Relaxed surfaces of HfNbC2 (R-3m)

Miller indices refer to the conventional cell with roughly a = 3.2 Å, c = 15.8 Å. A slab's termination, or an adsorbate's site, needn't be the most stable one. Unless it was free, the lattice is the bulk crystal's, which may come from another functional.

A (10-14) slab (8 C, 4 Hf and 4 Nb atoms), relaxed in RPBE:
16
Lattice="3.2383 0 0 0 6.4908 0 0 0 21.9245" pbc="T T F"
C 0 3.325 7.489
C 0 6.473 7.509
Hf 1.619 1.645 7.585
Nb 1.619 4.904 7.687
C 1.619 1.615 9.788
C 1.619 4.91 9.758
Nb 0 0.049 9.865
Hf 0 3.236 9.853
C 0 0.029 12.137
Nb 1.619 1.595 12.059
Hf 1.619 4.899 12.072
C 0 3.225 12.167
Nb 0 3.231 14.237
Hf 0 6.49 14.34
C 1.619 1.662 14.416
C 1.619 4.81 14.435

A (10-14) slab with CO added as an adsorbate (17 C, 8 Hf, 8 Nb and 1 O atoms), relaxed in RPBE with the first 16 atoms held:
34
Lattice="6.4766 0 0 0 6.4908 0 0 0 21.9245" pbc="T T F"
C 0 3.325 6.239
C 3.238 3.325 6.239
Hf 1.619 1.645 6.335
Hf 4.857 1.645 6.335
C 0 6.473 6.259
C 3.238 6.473 6.259
Nb 1.619 4.904 6.437
Nb 4.857 4.904 6.437
C 1.619 1.615 8.538
C 4.857 1.615 8.538
C 1.619 4.91 8.508
C 4.857 4.91 8.508
Nb 0 0.049 8.615
Nb 3.238 0.049 8.615
Hf 0 3.236 8.603
Hf 3.238 3.236 8.603
Nb 1.63 1.586 10.815
Nb 4.846 1.586 10.815
Hf 1.627 4.908 10.825
Hf 4.849 4.908 10.825
C 0 0.028 10.891
C 3.238 0.028 10.864
C 0 3.225 10.912
C 3.238 3.225 10.918
Nb 0 3.236 12.979
Nb 3.238 3.224 12.987
Hf 0 0.003 13.088
C 1.615 1.669 13.165
C 4.862 1.669 13.165
C 1.608 4.8 13.182
C 4.869 4.8 13.182
Hf 3.238 6.487 13.156
C 3.245 6.294 15.515
O 3.251 6.167 16.656

A (10-14) slab with CO added as an adsorbate (17 C, 8 Hf, 8 Nb and 1 O atoms), relaxed in RPBE with the first 16 atoms held:
34
Lattice="6.4766 0 0 0 6.4908 0 0 0 21.9245" pbc="T T F"
C 0 3.325 6.239
C 3.238 3.325 6.239
Hf 1.619 1.645 6.335
Hf 4.857 1.645 6.335
C 0 6.473 6.259
C 3.238 6.473 6.259
Nb 1.619 4.904 6.437
Nb 4.857 4.904 6.437
C 1.619 1.615 8.538
C 4.857 1.615 8.538
C 1.619 4.91 8.508
C 4.857 4.91 8.508
Nb 0 0.049 8.615
Nb 3.238 0.049 8.615
Hf 0 3.236 8.603
Hf 3.238 3.236 8.603
Nb 1.599 1.617 10.822
Nb 4.877 1.617 10.822
Hf 1.605 4.884 10.829
Hf 4.871 4.883 10.829
C 0 0.031 10.893
C 3.238 0.032 10.872
C 0 3.225 10.874
C 3.238 3.229 10.922
Nb 3.238 3.234 12.992
Hf 0 0.003 13.089
Hf 3.239 -0.001 13.075
Nb 0 3.235 13.066
C 1.631 1.655 13.165
C 4.847 1.656 13.165
C 1.632 4.825 13.185
C 4.845 4.824 13.185
C 0.019 3.267 15.342
O 0.038 3.276 16.491
